Relaxed structures from a DFT study of an adlayer of atomic N on Ru(10-15)

They can include metastable forms and reference structures, such as a clean host or a free molecule. Learned potentials proposed many of the starting structures, and made any amorphous part.

A slab (NRu80), relaxed in rev-vdW-DF2 with the first 40 atoms held:
81
Lattice="12.5651 0 0 -1.1695 10.7792 0 0 0 22.5" pbc="T T F"
Ru 6.883 0.747 6
Ru 6.591 3.442 6
Ru 6.299 6.136 6
Ru 6.006 8.831 6
Ru 0.308 0.034 6.134
Ru 0.016 2.728 6.134
Ru -0.276 5.423 6.134
Ru -0.569 8.118 6.134
Ru 4.544 1.856 6.804
Ru 4.252 4.551 6.804
Ru 3.96 7.246 6.804
Ru 3.667 9.941 6.804
Ru 10.535 1.143 6.937
Ru 10.242 3.838 6.937
Ru 9.95 6.533 6.937
Ru 9.657 9.227 6.937
Ru 2.498 0.271 7.607
Ru 2.205 2.966 7.607
Ru 1.913 5.661 7.607
Ru 1.621 8.355 7.607
Ru 8.196 2.252 7.741
Ru 7.903 4.947 7.741
Ru 7.611 7.642 7.741
Ru 7.318 10.337 7.741
Ru 0.159 1.381 8.411
Ru -0.134 4.075 8.411
Ru -0.426 6.77 8.411
Ru -0.718 9.465 8.411
Ru 6.149 0.667 8.544
Ru 5.857 3.362 8.544
Ru 5.564 6.057 8.544
Ru 5.272 8.752 8.544
Ru 10.385 2.49 9.214
Ru 10.092 5.185 9.214
Ru 9.8 7.88 9.214
Ru 9.508 10.574 9.214
Ru 3.81 1.777 9.348
Ru 3.518 4.471 9.348
Ru 3.225 7.166 9.348
Ru 2.933 9.861 9.348
Ru 8.348 0.904 10.01
Ru 8.061 3.6 10.01
Ru 7.764 6.298 10.007
Ru 7.455 8.99 9.983
Ru 1.768 0.183 10.14
Ru 1.477 2.89 10.109
Ru 1.184 5.576 10.109
Ru 0.89 8.284 10.14
Ru 6.005 2.021 10.794
Ru 5.718 4.71 10.79
Ru 5.422 7.402 10.793
Ru 5.12 10.099 10.796
Ru 11.972 1.307 10.933
Ru 11.673 3.993 10.94
Ru 11.389 6.681 10.933
Ru 11.083 9.382 10.928
Ru 3.917 0.426 11.649
Ru 3.633 3.119 11.647
Ru 3.339 5.816 11.648
Ru 3.04 8.509 11.649
Ru 9.632 2.402 11.741
Ru 9.34 5.11 11.741
Ru 9.032 7.8 11.743
Ru 8.74 10.488 11.744
Ru 1.598 1.603 12.312
Ru 1.302 4.229 12.317
Ru 1.028 6.86 12.312
Ru 0.777 9.626 12.389
Ru 7.544 0.82 12.469
Ru 7.257 3.515 12.47
Ru 6.963 6.21 12.468
Ru 6.67 8.904 12.468
Ru 12.039 0.045 13.148
Ru 11.909 2.661 13.092
Ru 11.62 5.346 13.092
Ru 11.181 7.928 13.148
Ru 5.323 1.942 13.232
Ru 5.025 4.635 13.225
Ru 4.737 7.331 13.229
Ru 4.432 10.023 13.23
N -0.519 9.486 13.811

A slab (NRu80), relaxed in rev-vdW-DF2 with the first 40 atoms held:
81
Lattice="12.5651 0 0 -1.1695 10.7792 0 0 0 22.5" pbc="T T F"
Ru 6.883 0.747 6
Ru 6.591 3.442 6
Ru 6.299 6.136 6
Ru 6.006 8.831 6
Ru 0.308 0.034 6.134
Ru 0.016 2.728 6.134
Ru -0.276 5.423 6.134
Ru -0.569 8.118 6.134
Ru 4.544 1.856 6.804
Ru 4.252 4.551 6.804
Ru 3.96 7.246 6.804
Ru 3.667 9.941 6.804
Ru 10.535 1.143 6.937
Ru 10.242 3.838 6.937
Ru 9.95 6.533 6.937
Ru 9.657 9.227 6.937
Ru 2.498 0.271 7.607
Ru 2.205 2.966 7.607
Ru 1.913 5.661 7.607
Ru 1.621 8.355 7.607
Ru 8.196 2.252 7.741
Ru 7.903 4.947 7.741
Ru 7.611 7.642 7.741
Ru 7.318 10.337 7.741
Ru 0.159 1.381 8.411
Ru -0.134 4.075 8.411
Ru -0.426 6.77 8.411
Ru -0.718 9.465 8.411
Ru 6.149 0.667 8.544
Ru 5.857 3.362 8.544
Ru 5.564 6.057 8.544
Ru 5.272 8.752 8.544
Ru 10.385 2.49 9.214
Ru 10.092 5.185 9.214
Ru 9.8 7.88 9.214
Ru 9.508 10.574 9.214
Ru 3.81 1.777 9.348
Ru 3.518 4.471 9.348
Ru 3.225 7.166 9.348
Ru 2.933 9.861 9.348
Ru 8.349 0.903 10.008
Ru 8.057 3.601 10.017
Ru 7.764 6.299 10.007
Ru 7.469 8.99 10.011
Ru 1.765 0.19 10.109
Ru 1.471 2.886 10.114
Ru 1.179 5.582 10.11
Ru 0.89 8.275 10.112
Ru 5.993 2.011 10.813
Ru 5.7 4.713 10.812
Ru 5.419 7.4 10.796
Ru 5.126 10.105 10.796
Ru 11.974 1.296 10.932
Ru 11.678 3.994 10.933
Ru 11.386 6.693 10.932
Ru 11.091 9.383 10.935
Ru 3.626 3.121 11.591
Ru 3.915 0.425 11.654
Ru 9.626 2.409 11.743
Ru 9.334 5.103 11.745
Ru 3.33 5.813 11.654
Ru 9.047 7.798 11.739
Ru 3.051 8.511 11.651
Ru 8.756 10.493 11.738
Ru 1.577 1.532 12.317
Ru 1.28 4.23 12.318
Ru 0.993 6.924 12.323
Ru 0.703 9.617 12.322
Ru 7.57 0.813 12.471
Ru 7.323 3.521 12.454
Ru 6.984 6.22 12.471
Ru 6.672 8.904 12.469
Ru 11.881 2.652 13.076
Ru 11.587 5.349 13.077
Ru 11.305 8.044 13.079
Ru 11.01 10.737 13.079
Ru 4.737 7.327 13.233
Ru 4.446 10.029 13.234
Ru 5.334 1.873 13.304
Ru 5.026 4.705 13.304
N 5.02 3.272 14.434

A slab (N4Ru80), relaxed in rev-vdW-DF2 with the first 40 atoms held:
84
Lattice="12.5651 0 0 -1.1695 10.7792 0 0 0 22.5" pbc="T T F"
Ru 6.883 0.747 6
Ru 6.591 3.442 6
Ru 6.299 6.136 6
Ru 6.006 8.831 6
Ru 0.308 0.034 6.134
Ru 0.016 2.728 6.134
Ru -0.276 5.423 6.134
Ru -0.569 8.118 6.134
Ru 4.544 1.856 6.804
Ru 4.252 4.551 6.804
Ru 3.96 7.246 6.804
Ru 3.667 9.941 6.804
Ru 10.535 1.143 6.937
Ru 10.242 3.838 6.937
Ru 9.95 6.533 6.937
Ru 9.657 9.227 6.937
Ru 2.498 0.271 7.607
Ru 2.205 2.966 7.607
Ru 1.913 5.661 7.607
Ru 1.621 8.355 7.607
Ru 8.196 2.252 7.741
Ru 7.903 4.947 7.741
Ru 7.611 7.642 7.741
Ru 7.318 10.337 7.741
Ru 0.159 1.381 8.411
Ru -0.134 4.075 8.411
Ru -0.426 6.77 8.411
Ru -0.718 9.465 8.411
Ru 6.149 0.667 8.544
Ru 5.857 3.362 8.544
Ru 5.564 6.057 8.544
Ru 5.272 8.752 8.544
Ru 10.385 2.49 9.214
Ru 10.092 5.185 9.214
Ru 9.8 7.88 9.214
Ru 9.508 10.574 9.214
Ru 3.81 1.777 9.348
Ru 3.518 4.471 9.348
Ru 3.225 7.166 9.348
Ru 2.933 9.861 9.348
Ru 8.35 0.906 10.006
Ru 8.05 3.6 10
Ru 7.765 6.296 10.006
Ru 7.466 8.99 10
Ru 1.762 0.178 10.129
Ru 1.47 2.902 10.138
Ru 1.177 5.567 10.129
Ru 0.885 8.291 10.137
Ru 6.007 2.011 10.8
Ru 5.71 4.717 10.797
Ru 5.422 7.4 10.8
Ru 5.125 10.106 10.797
Ru 11.991 1.3 10.937
Ru 11.671 3.992 10.925
Ru 11.406 6.691 10.938
Ru 11.086 9.382 10.925
Ru 3.624 3.122 11.608
Ru 3.039 8.511 11.608
Ru 3.913 0.426 11.663
Ru 9.627 2.406 11.738
Ru 9.332 5.104 11.74
Ru 3.328 5.815 11.663
Ru 9.042 7.796 11.737
Ru 8.747 10.494 11.74
Ru 1.628 1.542 12.296
Ru 1.043 6.932 12.296
Ru 7.322 3.522 12.449
Ru 1.378 4.24 12.386
Ru 6.737 8.911 12.449
Ru 0.793 9.629 12.386
Ru 7.573 0.819 12.474
Ru 6.988 6.209 12.474
Ru 12.078 0.016 13.146
Ru 11.807 2.575 13.143
Ru 11.492 5.406 13.146
Ru 11.223 7.965 13.144
Ru 5.339 1.894 13.304
Ru 5.03 4.679 13.302
Ru 4.754 7.284 13.304
Ru 4.445 10.068 13.302
N 0.129 4.107 13.849
N -0.455 9.496 13.85
N 5.058 3.272 14.466
N 4.471 8.661 14.466

A slab (N4Ru80), relaxed in rev-vdW-DF2 with the first 40 atoms held:
84
Lattice="12.5651 0 0 -1.1695 10.7792 0 0 0 22.5" pbc="T T F"
Ru 6.883 0.747 6
Ru 6.591 3.442 6
Ru 6.299 6.136 6
Ru 6.006 8.831 6
Ru 0.308 0.034 6.134
Ru 0.016 2.728 6.134
Ru -0.276 5.423 6.134
Ru -0.569 8.118 6.134
Ru 4.544 1.856 6.804
Ru 4.252 4.551 6.804
Ru 3.96 7.246 6.804
Ru 3.667 9.941 6.804
Ru 10.535 1.143 6.937
Ru 10.242 3.838 6.937
Ru 9.95 6.533 6.937
Ru 9.657 9.227 6.937
Ru 2.498 0.271 7.607
Ru 2.205 2.966 7.607
Ru 1.913 5.661 7.607
Ru 1.621 8.355 7.607
Ru 8.196 2.252 7.741
Ru 7.903 4.947 7.741
Ru 7.611 7.642 7.741
Ru 7.318 10.337 7.741
Ru 0.159 1.381 8.411
Ru -0.134 4.075 8.411
Ru -0.426 6.77 8.411
Ru -0.718 9.465 8.411
Ru 6.149 0.667 8.544
Ru 5.857 3.362 8.544
Ru 5.564 6.057 8.544
Ru 5.272 8.752 8.544
Ru 10.385 2.49 9.214
Ru 10.092 5.185 9.214
Ru 9.8 7.88 9.214
Ru 9.508 10.574 9.214
Ru 3.81 1.777 9.348
Ru 3.518 4.471 9.348
Ru 3.225 7.166 9.348
Ru 2.933 9.861 9.348
Ru 8.331 0.901 9.991
Ru 8.056 3.599 10.006
Ru 7.771 6.3 10.01
Ru 7.465 8.992 9.999
Ru 1.773 0.173 10.136
Ru 1.476 2.904 10.141
Ru 1.183 5.564 10.137
Ru 0.891 8.295 10.139
Ru 6.004 2.016 10.808
Ru 5.71 4.712 10.801
Ru 5.43 7.404 10.79
Ru 5.135 10.105 10.794
Ru 12.012 1.299 10.916
Ru 11.676 3.998 10.922
Ru 11.401 6.694 10.936
Ru 11.088 9.379 10.924
Ru 3.618 3.126 11.601
Ru 3.331 5.817 11.647
Ru 3.909 0.422 11.652
Ru 9.334 5.104 11.744
Ru 9.049 7.796 11.735
Ru 3.05 8.507 11.654
Ru 9.628 2.38 11.77
Ru 8.753 10.512 11.763
Ru 1.643 1.541 12.299
Ru 1.042 6.931 12.296
Ru 1.378 4.242 12.389
Ru 0.799 9.625 12.399
Ru 7.539 0.817 12.475
Ru 7.307 3.535 12.455
Ru 6.983 6.22 12.471
Ru 6.658 8.891 12.472
Ru 11.502 5.423 13.144
Ru 11.239 7.956 13.145
Ru 12.102 0.003 13.158
Ru 11.817 2.593 13.153
Ru 4.741 7.326 13.234
Ru 4.425 10.019 13.229
N 10.437 1.131 13.291
Ru 5.32 1.876 13.304
Ru 5.023 4.703 13.299
N 0.148 4.121 13.867
N -0.429 9.485 13.878
N 5.055 3.272 14.438

A slab (N4Ru80), relaxed in rev-vdW-DF2 with the first 40 atoms held:
84
Lattice="12.5651 0 0 -1.1695 10.7792 0 0 0 22.5" pbc="T T F"
Ru 6.883 0.747 6
Ru 6.591 3.442 6
Ru 6.299 6.136 6
Ru 6.006 8.831 6
Ru 0.308 0.034 6.134
Ru 0.016 2.728 6.134
Ru -0.276 5.423 6.134
Ru -0.569 8.118 6.134
Ru 4.544 1.856 6.804
Ru 4.252 4.551 6.804
Ru 3.96 7.246 6.804
Ru 3.667 9.941 6.804
Ru 10.535 1.143 6.937
Ru 10.242 3.838 6.937
Ru 9.95 6.533 6.937
Ru 9.657 9.227 6.937
Ru 2.498 0.271 7.607
Ru 2.205 2.966 7.607
Ru 1.913 5.661 7.607
Ru 1.621 8.355 7.607
Ru 8.196 2.252 7.741
Ru 7.903 4.947 7.741
Ru 7.611 7.642 7.741
Ru 7.318 10.337 7.741
Ru 0.159 1.381 8.411
Ru -0.134 4.075 8.411
Ru -0.426 6.77 8.411
Ru -0.718 9.465 8.411
Ru 6.149 0.667 8.544
Ru 5.857 3.362 8.544
Ru 5.564 6.057 8.544
Ru 5.272 8.752 8.544
Ru 10.385 2.49 9.214
Ru 10.092 5.185 9.214
Ru 9.8 7.88 9.214
Ru 9.508 10.574 9.214
Ru 3.81 1.777 9.348
Ru 3.518 4.471 9.348
Ru 3.225 7.166 9.348
Ru 2.933 9.861 9.348
Ru 8.334 0.902 10.005
Ru 8.057 3.601 10.018
Ru 7.751 6.295 9.992
Ru 7.467 8.99 10.023
Ru 1.763 0.206 10.136
Ru 1.475 2.875 10.135
Ru 1.18 5.599 10.135
Ru 0.896 8.26 10.139
Ru 6.008 2.012 10.819
Ru 5.719 4.711 10.804
Ru 5.432 7.404 10.806
Ru 5.126 10.104 10.786
Ru 11.97 1.296 10.925
Ru 11.697 3.998 10.936
Ru 11.386 6.691 10.919
Ru 11.106 9.385 10.949
Ru 3.902 0.422 11.645
Ru 3.615 3.121 11.604
Ru 9.329 5.098 11.747
Ru 3.325 5.801 11.652
Ru 9.044 7.799 11.741
Ru 3.042 8.514 11.658
Ru 8.8 10.497 11.699
Ru 9.617 2.401 11.75
Ru 1.341 4.236 12.294
Ru 0.761 9.623 12.3
Ru 1.668 1.551 12.387
Ru 1.086 6.935 12.397
Ru 7.63 0.894 12.525
Ru 7.32 3.518 12.465
Ru 6.981 6.225 12.485
Ru 6.77 8.831 12.52
Ru 11.791 2.717 13.144
Ru 11.509 5.27 13.139
Ru 4.689 7.252 13.233
Ru 11.207 8.103 13.155
Ru 10.955 10.66 13.159
Ru 5.262 1.923 13.311
Ru 5.02 4.707 13.302
Ru 4.323 10.027 13.293
N 6.154 10.196 13.723
N 0.425 1.426 13.861
N -0.166 6.795 13.858
N 4.955 3.287 14.458

A slab (N4Ru80), relaxed in rev-vdW-DF2 with the first 40 atoms held:
84
Lattice="12.5651 0 0 -1.1695 10.7792 0 0 0 22.5" pbc="T T F"
Ru 6.883 0.747 6
Ru 6.591 3.442 6
Ru 6.299 6.136 6
Ru 6.006 8.831 6
Ru 0.308 0.034 6.134
Ru 0.016 2.728 6.134
Ru -0.276 5.423 6.134
Ru -0.569 8.118 6.134
Ru 4.544 1.856 6.804
Ru 4.252 4.551 6.804
Ru 3.96 7.246 6.804
Ru 3.667 9.941 6.804
Ru 10.535 1.143 6.937
Ru 10.242 3.838 6.937
Ru 9.95 6.533 6.937
Ru 9.657 9.227 6.937
Ru 2.498 0.271 7.607
Ru 2.205 2.966 7.607
Ru 1.913 5.661 7.607
Ru 1.621 8.355 7.607
Ru 8.196 2.252 7.741
Ru 7.903 4.947 7.741
Ru 7.611 7.642 7.741
Ru 7.318 10.337 7.741
Ru 0.159 1.381 8.411
Ru -0.134 4.075 8.411
Ru -0.426 6.77 8.411
Ru -0.718 9.465 8.411
Ru 6.149 0.667 8.544
Ru 5.857 3.362 8.544
Ru 5.564 6.057 8.544
Ru 5.272 8.752 8.544
Ru 10.385 2.49 9.214
Ru 10.092 5.185 9.214
Ru 9.8 7.88 9.214
Ru 9.508 10.574 9.214
Ru 3.81 1.777 9.348
Ru 3.518 4.471 9.348
Ru 3.225 7.166 9.348
Ru 2.933 9.861 9.348
Ru 8.347 0.904 10.009
Ru 8.045 3.599 10.002
Ru 7.759 6.299 10.024
Ru 7.457 8.989 10.002
Ru 1.77 0.178 10.132
Ru 1.471 2.901 10.137
Ru 1.182 5.568 10.136
Ru 0.891 8.291 10.137
Ru 6.01 2.017 10.803
Ru 5.715 4.715 10.819
Ru 5.419 7.401 10.785
Ru 5.138 10.102 10.805
Ru 11.996 1.3 10.938
Ru 11.674 3.991 10.921
Ru 11.405 6.695 10.946
Ru 11.087 9.383 10.93
Ru 3.615 3.119 11.605
Ru 3.317 5.814 11.645
Ru 3.907 0.435 11.652
Ru 9.621 2.409 11.744
Ru 9.324 5.107 11.745
Ru 9.091 7.802 11.7
Ru 3.041 8.507 11.656
Ru 8.752 10.49 11.743
Ru 1.636 1.541 12.296
Ru 1.054 6.933 12.301
Ru 1.373 4.235 12.386
Ru 0.796 9.629 12.396
Ru 7.566 0.807 12.483
Ru 7.324 3.524 12.463
Ru 7.057 6.151 12.528
Ru 6.757 8.997 12.516
Ru 12.092 0.024 13.149
Ru 11.797 2.573 13.141
Ru 11.487 5.409 13.152
Ru 11.252 7.967 13.158
Ru 4.381 10.088 13.232
Ru 5.329 1.871 13.301
Ru 4.968 4.638 13.311
Ru 4.619 7.306 13.292
N 6.443 7.536 13.723
N 0.121 4.105 13.85
N -0.447 9.509 13.868
N 4.973 3.244 14.461

A slab (N8Ru80), relaxed in rev-vdW-DF2 with the first 40 atoms held:
88
Lattice="12.5651 0 0 -1.1695 10.7792 0 0 0 22.5" pbc="T T F"
Ru 6.883 0.747 6
Ru 6.591 3.442 6
Ru 6.299 6.136 6
Ru 6.006 8.831 6
Ru 0.308 0.034 6.134
Ru 0.016 2.728 6.134
Ru -0.276 5.423 6.134
Ru -0.569 8.118 6.134
Ru 4.544 1.856 6.804
Ru 4.252 4.551 6.804
Ru 3.96 7.246 6.804
Ru 3.667 9.941 6.804
Ru 10.535 1.143 6.937
Ru 10.242 3.838 6.937
Ru 9.95 6.533 6.937
Ru 9.657 9.227 6.937
Ru 2.498 0.271 7.607
Ru 2.205 2.966 7.607
Ru 1.913 5.661 7.607
Ru 1.621 8.355 7.607
Ru 8.196 2.252 7.741
Ru 7.903 4.947 7.741
Ru 7.611 7.642 7.741
Ru 7.318 10.337 7.741
Ru 0.159 1.381 8.411
Ru -0.134 4.075 8.411
Ru -0.426 6.77 8.411
Ru -0.718 9.465 8.411
Ru 6.149 0.667 8.544
Ru 5.857 3.362 8.544
Ru 5.564 6.057 8.544
Ru 5.272 8.752 8.544
Ru 10.385 2.49 9.214
Ru 10.092 5.185 9.214
Ru 9.8 7.88 9.214
Ru 9.508 10.574 9.214
Ru 3.81 1.777 9.348
Ru 3.518 4.471 9.348
Ru 3.225 7.166 9.348
Ru 2.933 9.861 9.348
Ru 8.35 0.905 10.026
Ru 8.039 3.595 10.015
Ru 7.766 6.295 10.027
Ru 7.454 8.985 10.015
Ru 1.767 0.214 10.142
Ru 1.483 2.866 10.139
Ru 1.182 5.604 10.142
Ru 0.899 8.256 10.139
Ru 6.014 2.015 10.85
Ru 5.743 4.711 10.767
Ru 5.429 7.405 10.85
Ru 5.158 10.1 10.768
Ru 11.983 1.296 10.915
Ru 11.704 4 10.893
Ru 11.398 6.686 10.915
Ru 11.119 9.389 10.893
Ru 3.923 0.483 11.674
Ru 3.644 3.064 11.675
Ru 9.391 5.091 11.721
Ru 3.338 5.873 11.674
Ru 3.059 8.454 11.675
Ru 8.807 10.481 11.721
Ru 9.641 2.431 11.764
Ru 9.057 7.821 11.766
Ru 1.637 1.541 12.411
Ru 1.359 4.234 12.371
Ru 1.054 6.931 12.411
Ru 0.774 9.623 12.369
Ru 7.629 0.882 12.548
Ru 7.044 6.271 12.548
Ru 7.339 3.457 12.561
Ru 6.754 8.846 12.562
Ru 11.806 2.707 13.155
N 3.077 4.42 13.212
Ru 11.532 5.278 13.159
Ru 11.223 8.097 13.154
N 2.493 9.81 13.212
Ru 10.946 10.667 13.16
Ru 5.316 1.935 13.297
N 10.16 3.828 13.294
Ru 4.993 4.637 13.273
Ru 4.731 7.324 13.297
N 9.573 9.215 13.292
Ru 4.409 10.027 13.273
N 6.832 4.839 13.823
N 6.248 10.229 13.823
N 0.463 1.415 13.906
N -0.12 6.806 13.906

A slab (N8Ru80), relaxed in rev-vdW-DF2 with the first 40 atoms held:
88
Lattice="12.5651 0 0 -1.1695 10.7792 0 0 0 22.5" pbc="T T F"
Ru 6.883 0.747 6
Ru 6.591 3.442 6
Ru 6.299 6.136 6
Ru 6.006 8.831 6
Ru 0.308 0.034 6.134
Ru 0.016 2.728 6.134
Ru -0.276 5.423 6.134
Ru -0.569 8.118 6.134
Ru 4.544 1.856 6.804
Ru 4.252 4.551 6.804
Ru 3.96 7.246 6.804
Ru 3.667 9.941 6.804
Ru 10.535 1.143 6.937
Ru 10.242 3.838 6.937
Ru 9.95 6.533 6.937
Ru 9.657 9.227 6.937
Ru 2.498 0.271 7.607
Ru 2.205 2.966 7.607
Ru 1.913 5.661 7.607
Ru 1.621 8.355 7.607
Ru 8.196 2.252 7.741
Ru 7.903 4.947 7.741
Ru 7.611 7.642 7.741
Ru 7.318 10.337 7.741
Ru 0.159 1.381 8.411
Ru -0.134 4.075 8.411
Ru -0.426 6.77 8.411
Ru -0.718 9.465 8.411
Ru 6.149 0.667 8.544
Ru 5.857 3.362 8.544
Ru 5.564 6.057 8.544
Ru 5.272 8.752 8.544
Ru 10.385 2.49 9.214
Ru 10.092 5.185 9.214
Ru 9.8 7.88 9.214
Ru 9.508 10.574 9.214
Ru 3.81 1.777 9.348
Ru 3.518 4.471 9.348
Ru 3.225 7.166 9.348
Ru 2.933 9.861 9.348
Ru 8.35 0.905 10.031
Ru 8.04 3.599 10.004
Ru 7.763 6.295 10.023
Ru 7.452 8.988 10.019
Ru 1.76 0.219 10.135
Ru 1.486 2.871 10.142
Ru 1.185 5.603 10.147
Ru 0.889 8.246 10.134
Ru 6.01 2.001 10.812
Ru 5.707 4.71 10.837
Ru 5.424 7.416 10.812
Ru 5.154 10.104 10.766
Ru 11.984 1.294 10.916
Ru 11.734 4.001 10.905
Ru 11.402 6.692 10.913
Ru 11.11 9.39 10.897
Ru 3.623 3.112 11.616
Ru 3.329 5.819 11.616
Ru 3.921 0.432 11.673
Ru 3.048 8.508 11.671
Ru 8.816 10.487 11.711
Ru 9.634 2.436 11.76
Ru 9.337 5.08 11.764
Ru 9.055 7.819 11.763
Ru 1.358 4.236 12.3
Ru 1.662 1.574 12.396
Ru 1.089 6.904 12.396
Ru 0.756 9.623 12.359
Ru 7.635 0.879 12.543
Ru 7.3 3.507 12.48
Ru 7.004 6.223 12.482
Ru 6.763 8.848 12.562
Ru 11.515 5.284 13.146
Ru 11.232 8.086 13.15
Ru 11.798 2.702 13.152
N 2.496 9.811 13.199
Ru 10.956 10.675 13.161
Ru 5.328 1.932 13.322
N 10.134 3.83 13.287
Ru 4.744 7.338 13.319
N 9.596 9.212 13.295
Ru 4.435 10.031 13.304
Ru 5.035 4.638 13.428
N 6.292 10.228 13.811
N 0.475 1.438 13.888
N -0.104 6.784 13.884
N 5.054 3.136 14.569
N 4.785 6.11 14.576

A slab (N8Ru80), relaxed in rev-vdW-DF2 with the first 40 atoms held:
88
Lattice="12.5651 0 0 -1.1695 10.7792 0 0 0 22.5" pbc="T T F"
Ru 6.883 0.747 6
Ru 6.591 3.442 6
Ru 6.299 6.136 6
Ru 6.006 8.831 6
Ru 0.308 0.034 6.134
Ru 0.016 2.728 6.134
Ru -0.276 5.423 6.134
Ru -0.569 8.118 6.134
Ru 4.544 1.856 6.804
Ru 4.252 4.551 6.804
Ru 3.96 7.246 6.804
Ru 3.667 9.941 6.804
Ru 10.535 1.143 6.937
Ru 10.242 3.838 6.937
Ru 9.95 6.533 6.937
Ru 9.657 9.227 6.937
Ru 2.498 0.271 7.607
Ru 2.205 2.966 7.607
Ru 1.913 5.661 7.607
Ru 1.621 8.355 7.607
Ru 8.196 2.252 7.741
Ru 7.903 4.947 7.741
Ru 7.611 7.642 7.741
Ru 7.318 10.337 7.741
Ru 0.159 1.381 8.411
Ru -0.134 4.075 8.411
Ru -0.426 6.77 8.411
Ru -0.718 9.465 8.411
Ru 6.149 0.667 8.544
Ru 5.857 3.362 8.544
Ru 5.564 6.057 8.544
Ru 5.272 8.752 8.544
Ru 10.385 2.49 9.214
Ru 10.092 5.185 9.214
Ru 9.8 7.88 9.214
Ru 9.508 10.574 9.214
Ru 3.81 1.777 9.348
Ru 3.518 4.471 9.348
Ru 3.225 7.166 9.348
Ru 2.933 9.861 9.348
Ru 8.341 0.901 10.015
Ru 8.046 3.599 9.993
Ru 7.76 6.287 10.023
Ru 7.447 8.99 10.008
Ru 1.783 0.208 10.138
Ru 0.902 8.267 10.142
Ru 1.479 2.874 10.161
Ru 1.195 5.596 10.15
Ru 6.003 1.986 10.803
Ru 5.717 4.715 10.84
Ru 5.42 7.378 10.806
Ru 5.132 10.109 10.84
Ru 11.985 1.309 10.923
Ru 11.396 6.69 10.924
Ru 11.143 9.379 10.899
Ru 11.691 3.988 10.963
Ru 3.92 0.462 11.643
Ru 3.635 3.112 11.607
Ru 3.044 8.504 11.595
Ru 9.679 2.42 11.693
Ru 9.333 5.082 11.749
Ru 3.334 5.852 11.655
Ru 9.08 7.821 11.715
Ru 8.73 10.46 11.782
Ru 0.769 9.63 12.301
Ru 1.7 1.516 12.393
Ru 1.412 4.246 12.375
Ru 1.103 6.978 12.391
Ru 7.648 0.765 12.543
Ru 7.355 3.567 12.513
Ru 7.068 6.138 12.538
Ru 6.721 8.945 12.522
Ru 11.222 8.117 13.14
Ru 10.935 10.658 13.131
Ru 11.844 2.616 13.194
Ru 11.534 5.377 13.192
Ru 4.869 4.671 13.328
N 9.543 9.224 13.294
Ru 4.276 10.065 13.325
Ru 5.202 1.951 13.428
Ru 4.603 7.34 13.432
N 7.109 2.108 13.743
N 6.496 7.466 13.75
N 0.532 1.288 13.896
N 0.211 4.121 13.871
N -0.083 6.943 13.897
N 3.896 8.711 14.448
N 4.542 3.322 14.472

A slab (N8Ru80), relaxed in rev-vdW-DF2 with the first 40 atoms held:
88
Lattice="12.5651 0 0 -1.1695 10.7792 0 0 0 22.5" pbc="T T F"
Ru 6.883 0.747 6
Ru 6.591 3.442 6
Ru 6.299 6.136 6
Ru 6.006 8.831 6
Ru 0.308 0.034 6.134
Ru 0.016 2.728 6.134
Ru -0.276 5.423 6.134
Ru -0.569 8.118 6.134
Ru 4.544 1.856 6.804
Ru 4.252 4.551 6.804
Ru 3.96 7.246 6.804
Ru 3.667 9.941 6.804
Ru 10.535 1.143 6.937
Ru 10.242 3.838 6.937
Ru 9.95 6.533 6.937
Ru 9.657 9.227 6.937
Ru 2.498 0.271 7.607
Ru 2.205 2.966 7.607
Ru 1.913 5.661 7.607
Ru 1.621 8.355 7.607
Ru 8.196 2.252 7.741
Ru 7.903 4.947 7.741
Ru 7.611 7.642 7.741
Ru 7.318 10.337 7.741
Ru 0.159 1.381 8.411
Ru -0.134 4.075 8.411
Ru -0.426 6.77 8.411
Ru -0.718 9.465 8.411
Ru 6.149 0.667 8.544
Ru 5.857 3.362 8.544
Ru 5.564 6.057 8.544
Ru 5.272 8.752 8.544
Ru 10.385 2.49 9.214
Ru 10.092 5.185 9.214
Ru 9.8 7.88 9.214
Ru 9.508 10.574 9.214
Ru 3.81 1.777 9.348
Ru 3.518 4.471 9.348
Ru 3.225 7.166 9.348
Ru 2.933 9.861 9.348
Ru 8.35 0.904 10.011
Ru 8.048 3.598 10.006
Ru 7.733 6.285 9.978
Ru 7.459 8.981 10.021
Ru 1.783 0.207 10.134
Ru 1.182 5.598 10.145
Ru 0.901 8.27 10.137
Ru 1.483 2.872 10.157
Ru 5.99 1.988 10.801
Ru 5.715 4.717 10.837
Ru 5.441 7.391 10.816
Ru 5.125 10.113 10.807
Ru 11.99 1.317 10.924
Ru 11.422 6.695 10.929
Ru 11.132 9.372 10.908
Ru 11.682 4.001 10.973
Ru 3.638 3.117 11.597
Ru 3.329 5.83 11.64
Ru 3.048 8.512 11.599
Ru 3.927 0.45 11.658
Ru 9.678 2.413 11.695
Ru 9.376 5.032 11.745
Ru 9.07 7.846 11.785
Ru 8.735 10.456 11.778
Ru 0.771 9.629 12.3
Ru 1.712 1.52 12.384
Ru 1.408 4.251 12.374
Ru 1.121 6.986 12.386
Ru 7.65 0.743 12.511
Ru 7.327 3.53 12.513
Ru 6.666 8.943 12.481
Ru 6.962 6.18 12.587
N 8.817 6.323 13.052
Ru 10.943 10.69 13.125
Ru 11.861 2.637 13.193
Ru 11.569 5.384 13.234
Ru 11.255 8.149 13.168
Ru 4.891 4.693 13.322
Ru 4.704 7.284 13.307
N 9.573 9.282 13.342
Ru 4.379 10.037 13.32
Ru 5.21 1.943 13.429
N 7.12 2.08 13.735
N 0.554 1.314 13.896
N 0.252 4.126 13.897
N -0.046 6.969 13.903
N 4.543 3.308 14.449
N 4.456 8.668 14.494
